Relaxed structures: Fm-3m Al(100) on Fm-3m Co2FeGa(100)

2 cells of Al(100) on 1 of Co2FeGa(100), with [010] along [011]; the film is strained by +0.5% and +0.5% in the plane and −0.4% along its normal. The learned potential PET-MAD placed the film on the substrate, for up to three pairs of terminations. DFT then relaxed up to 6 Å on each side of the interface, with the rest of the substrate held and the rest of the film rigid, and the same atoms of each slab alone.

The interface (Al12Co10Fe5Ga5), relaxed in r2SCAN+rVV10:
32
Lattice="3.9973 0 0 0 3.9973 0 0 0 38.4" pbc="T T F"
Ga 0 0 7.104
Fe 1.999 1.999 7.104
Co 1.999 0 8.517
Co 0 1.999 8.517
Fe 0 0 9.931
Ga 1.999 1.999 9.931
Co 1.999 0 11.344
Co 0 1.999 11.344
Ga 0 0 12.757
Fe 1.999 1.999 12.757
Co 1.999 0 14.17
Co 0 1.999 14.17
Fe 0 0 15.579
Ga 1.998 1.999 15.578
Co 1.998 0.001 16.998
Co 0 1.999 16.998
Ga 0 0.001 18.397
Fe 1.998 1.999 18.399
Co 1.998 0.001 19.825
Co 3.997 2 19.825
Al 3.997 0.001 21.242
Al 1.998 2 21.216
Al 1.998 0.004 23.241
Al 3.996 2.002 23.241
Al 0 0.005 25.309
Al 1.999 2.004 25.308
Al 1.999 0.006 27.365
Al 0.001 2.005 27.365
Al 0.001 0.005 29.37
Al 1.999 2.004 29.37
Al 2 0.004 31.392
Al 0.002 2.002 31.392

The strained slab of Fm-3m Al(100) alone (Al12), relaxed in r2SCAN+rVV10:
12
Lattice="3.9973 0 0 0 3.9973 0 0 0 24" pbc="T T F"
Al 0.001 0.007 6.92
Al 2 2.005 6.92
Al 2 0.007 8.924
Al 0.001 2.005 8.924
Al 0.001 0.007 10.922
Al 2 2.005 10.922
Al 2 0.007 13.006
Al 0.001 2.005 13.006
Al 0.001 0.006 15.011
Al 2 2.004 15.011
Al 2.001 0.004 17.033
Al 0.002 2.003 17.033

The interface (Al12Co10Fe5Ga5), relaxed in r2SCAN+rVV10:
32
Lattice="3.9973 0 0 0 3.9973 0 0 0 38.4" pbc="T T F"
Co 1.999 0 6.931
Co 0 1.999 6.931
Fe 0 0 8.345
Ga 1.999 1.999 8.345
Co 1.999 0 9.758
Co 0 1.999 9.758
Ga 0 0 11.171
Fe 1.999 1.999 11.171
Co 1.999 0 12.584
Co 0 1.999 12.584
Fe 0 0 13.998
Ga 1.999 1.999 13.998
Co 1.998 0 15.414
Co 0 1.998 15.414
Ga 0 0 16.815
Fe 1.999 1.999 16.817
Co 1.999 0 18.257
Co 0 1.998 18.257
Ga 1.999 1.999 19.618
Fe 0 0 19.664
Al 1.999 0.001 21.438
Al 0 1.999 21.438
Al 3.997 0.002 23.46
Al 1.998 2 23.459
Al 1.998 0.002 25.475
Al 3.997 2.001 25.475
Al 3.996 0.002 27.534
Al 1.998 2.001 27.534
Al 1.998 0.001 29.539
Al 3.997 2 29.539
Al 0 0 31.561
Al 1.999 1.999 31.561
